Relaxed crystal structures

LiHf(CN2)N (R-3m), relaxed in r2SCAN:
{"group": "R-3m", "cell": {"a": 3.516, "c": 38.892}, "sites": [["Hf", "6c", 0, 0, 0.3673], ["Li", "6c", 0, 0, 0.187], ["C", "6c", 0, 0, 0.1035], ["N", "6c", 0, 0, 0.3115], ["N", "6c", 0, 0, 0.0719], ["N", "6c", 0, 0, 0.135]]}

NaSi(CN2)N (Pca21), relaxed in r2SCAN:
{"group": "Pca2_1", "cell": {"a": 5.381, "b": 11.489, "c": 4.945}, "sites": [["Na", "4a", 0.5076, 0.4017, 0.28], ["Si", "4a", 0.0949, 0.0581, 0.1355], ["N", "4a", 0.126, 0.0273, 0.4771], ["N", "4a", 0.0216, 0.2009, 0.0824], ["C", "4a", 0.012, 0.2923, 0.2137], ["N", "4a", -0.0019, 0.389, 0.308]]}

KSi(CN2)N (Pca21), relaxed in r2SCAN:
{"group": "Pca2_1", "cell": {"a": 5.58, "b": 12.125, "c": 5.135}, "sites": [["K", "4a", 0.5416, 0.3907, 0.28], ["Si", "4a", 0.1032, 0.05, 0.1665], ["N", "4a", 0.1289, 0.0185, 0.5026], ["N", "4a", 0.0457, 0.1869, 0.1258], ["C", "4a", 0.0493, 0.279, 0.2275], ["N", "4a", 0.0427, 0.3746, 0.2924]]}

Li2Hf5(CN2)2N6 (P-3m1), relaxed in r2SCAN:
{"group": "P-3m1", "cell": {"a": 3.449, "c": 21.386}, "sites": [["Hf", "1a", 0, 0, 0], ["Hf", "2d", "1/3", "2/3", 0.8697], ["Hf", "2c", 0, 0, 0.2572], ["Li", "2d", "1/3", "2/3", 0.5369], ["C", "2d", "1/3", "2/3", 0.3846], ["N", "2d", "1/3", "2/3", 0.0521], ["N", "2c", 0, 0, 0.1535], ["N", "2d", "1/3", "2/3", 0.7661], ["N", "2d", "1/3", "2/3", 0.3272], ["N", "2d", "1/3", "2/3", 0.4418]]}

Na2Th5(CN2)2N6 (P-3m1), relaxed in r2SCAN:
{"group": "P-3m1", "cell": {"a": 3.929, "c": 22.866}, "sites": [["Th", "1a", 0, 0, 0], ["Th", "2d", "1/3", "2/3", 0.868], ["Th", "2c", 0, 0, 0.2623], ["Na", "2d", "1/3", "2/3", 0.5435], ["C", "2d", "1/3", "2/3", 0.3834], ["N", "2d", "1/3", "2/3", 0.0514], ["N", "2c", 0, 0, 0.1569], ["N", "2d", "1/3", "2/3", 0.7631], ["N", "2d", "1/3", "2/3", 0.3294], ["N", "2d", "1/3", "2/3", 0.437]]}

NaSi(CN2)N (Pbca), relaxed in r2SCAN:
{"group": "Pbca", "cell": {"a": 22.971, "b": 5.38, "c": 4.946}, "sites": [["Na", "8c", 0.0492, 0.5078, 0.7322], ["Si", "8c", 0.2209, 0.0949, 0.5868], ["N", "8c", 0.2364, 0.1259, 0.9284], ["N", "8c", 0.1495, 0.0215, 0.5338], ["C", "8c", 0.1038, 0.0121, 0.6654], ["N", "8c", 0.0555, 0.9983, 0.7601]]}
